Relaxed crystal structures

Sc4Te3Se (Cmmm), relaxed in r2SCAN:
{"group": "Cmmm", "cell": {"a": 8.182, "b": 11.585, "c": 4.091}, "sites": [["Sc", "4g", 0.218, 0, 0], ["Sc", "4j", 0, 0.2301, 0.5], ["Te", "2c", 0.5, 0, 0.5], ["Te", "4e", 0.25, 0.25, 0], ["Se", "2d", 0, 0, 0.5]]}

CsHf2Te3 (P-6m2), relaxed in r2SCAN:
{"group": "P-6m2", "cell": {"a": 4.399, "c": 11.67}, "sites": [["Cs", "1a", 0, 0, 0], ["Te", "2h", "1/3", "2/3", 0.2395], ["Hf", "2i", "2/3", "1/3", 0.3736], ["Te", "1b", 0, 0, 0.5]]}

NaHf2Te3 (P-6m2), relaxed in r2SCAN:
{"group": "P-6m2", "cell": {"a": 3.904, "c": 11.931}, "sites": [["Na", "1a", 0, 0, 0], ["Te", "2h", "1/3", "2/3", 0.1927], ["Hf", "2i", "2/3", "1/3", 0.3442], ["Te", "1b", 0, 0, 0.5]]}

CsTh2Te3 (P-3m1), relaxed in r2SCAN:
{"group": "P-3m1", "cell": {"a": 4.571, "c": 12.571}, "sites": [["Cs", "1a", 0, 0, 0], ["Te", "2d", "1/3", "2/3", 0.2187], ["Th", "2d", "2/3", "1/3", 0.3664], ["Te", "1b", 0, 0, 0.5]]}

CsTh2Te3 (P-3m1), relaxed in PBEsol:
{"group": "P-3m1", "cell": {"a": 4.494, "c": 12.41}, "sites": [["Cs", "1a", 0, 0, 0], ["Te", "2d", "1/3", "2/3", 0.2164], ["Th", "2d", "2/3", "1/3", 0.365], ["Te", "1b", 0, 0, 0.5]]}

CsTh2TeSe2 (P-3m1), relaxed in r2SCAN:
{"group": "P-3m1", "cell": {"a": 4.391, "c": 12.078}, "sites": [["Cs", "1a", 0, 0, 0], ["Se", "2d", "1/3", "2/3", 0.2139], ["Th", "2d", "2/3", "1/3", 0.3519], ["Te", "1b", 0, 0, 0.5]]}

CsTh2Te2S (P-3m1), relaxed in r2SCAN:
{"group": "P-3m1", "cell": {"a": 4.357, "c": 12.416}, "sites": [["Cs", "1a", 0, 0, 0], ["Te", "2d", "1/3", "2/3", 0.2264], ["Th", "2d", "2/3", "1/3", 0.3844], ["S", "1b", 0, 0, 0.5]]}

CsTh2Te3 (P4/mmm), relaxed in r2SCAN:
{"group": "P4/mmm", "cell": {"a": 3.924, "c": 12.97}, "sites": [["Cs", "1a", 0, 0, 0], ["Te", "2h", 0.5, 0.5, 0.2117], ["Th", "2g", 0, 0, 0.3488], ["Te", "1d", 0.5, 0.5, 0.5]]}

CsLa2RuTe2 (P-3m1), relaxed in r2SCAN:
{"group": "P-3m1", "cell": {"a": 4.654, "c": 11.923}, "sites": [["Cs", "1a", 0, 0, 0], ["Te", "2d", "1/3", "2/3", 0.2297], ["La", "2d", "2/3", "1/3", 0.3813], ["Ru", "1b", 0, 0, 0.5]]}

CsAcTh2Te4 (R-3m), relaxed in r2SCAN:
{"group": "R-3m", "cell": {"a": 4.562, "c": 50.153}, "sites": [["Cs", "3a", 0, 0, 0], ["Ac", "3b", 0, 0, 0.5], ["Th", "6c", 0, 0, 0.2419], ["Te", "6c", 0, 0, 0.1266], ["Te", "6c", 0, 0, 0.388]]}

KTh2Te3 (P-3m1), relaxed in r2SCAN:
{"group": "P-3m1", "cell": {"a": 4.538, "c": 11.846}, "sites": [["K", "1a", 0, 0, 0], ["Te", "2d", "1/3", "2/3", 0.1982], ["Th", "2d", "2/3", "1/3", 0.3569], ["Te", "1b", 0, 0, 0.5]]}

KLaTh2Te4 (R-3m), relaxed in r2SCAN:
{"group": "R-3m", "cell": {"a": 4.508, "c": 47.449}, "sites": [["K", "3a", 0, 0, 0], ["La", "3b", 0, 0, 0.5], ["Th", "6c", 0, 0, 0.2442], ["Te", "6c", 0, 0, 0.1268], ["Te", "6c", 0, 0, 0.3828]]}

KTh2Te2Se (P-3m1), relaxed in PBEsol:
{"group": "P-3m1", "cell": {"a": 4.35, "c": 11.609}, "sites": [["K", "1a", 0, 0, 0], ["Te", "2d", "1/3", "2/3", 0.2039], ["Th", "2d", "2/3", "1/3", 0.3691], ["Se", "1b", 0, 0, 0.5]]}

KLaTh2Te4 (R-3m), relaxed in PBEsol:
{"group": "R-3m", "cell": {"a": 4.409, "c": 47.444}, "sites": [["K", "3a", 0, 0, 0], ["La", "3b", 0, 0, 0.5], ["Th", "6c", 0, 0, 0.2443], ["Te", "6c", 0, 0, 0.1271], ["Te", "6c", 0, 0, 0.3826]]}

KTh2Te2Se (P-3m1), relaxed in r2SCAN:
{"group": "P-3m1", "cell": {"a": 4.422, "c": 11.692}, "sites": [["K", "1a", 0, 0, 0], ["Te", "2d", "1/3", "2/3", 0.2042], ["Th", "2d", "2/3", "1/3", 0.3695], ["Se", "1b", 0, 0, 0.5]]}

CsTh2Te3 (P63/mmc), relaxed in r2SCAN:
{"group": "P6_3/mmc", "cell": {"a": 4.635, "c": 25.076}, "sites": [["Cs", "2a", 0, 0, 0], ["Te", "4f", "1/3", "2/3", 0.1086], ["Th", "4f", "1/3", "2/3", 0.6788], ["Te", "2b", 0, 0, 0.25]]}

CsTh2Te3 (P63/mmc), relaxed in r2SCAN:
{"group": "P6_3/mmc", "cell": {"a": 4.568, "c": 25.141}, "sites": [["Cs", "2b", 0, 0, 0.25], ["Te", "4f", "1/3", "2/3", 0.6408], ["Th", "4f", "1/3", "2/3", 0.0668], ["Te", "2a", 0, 0, 0]]}
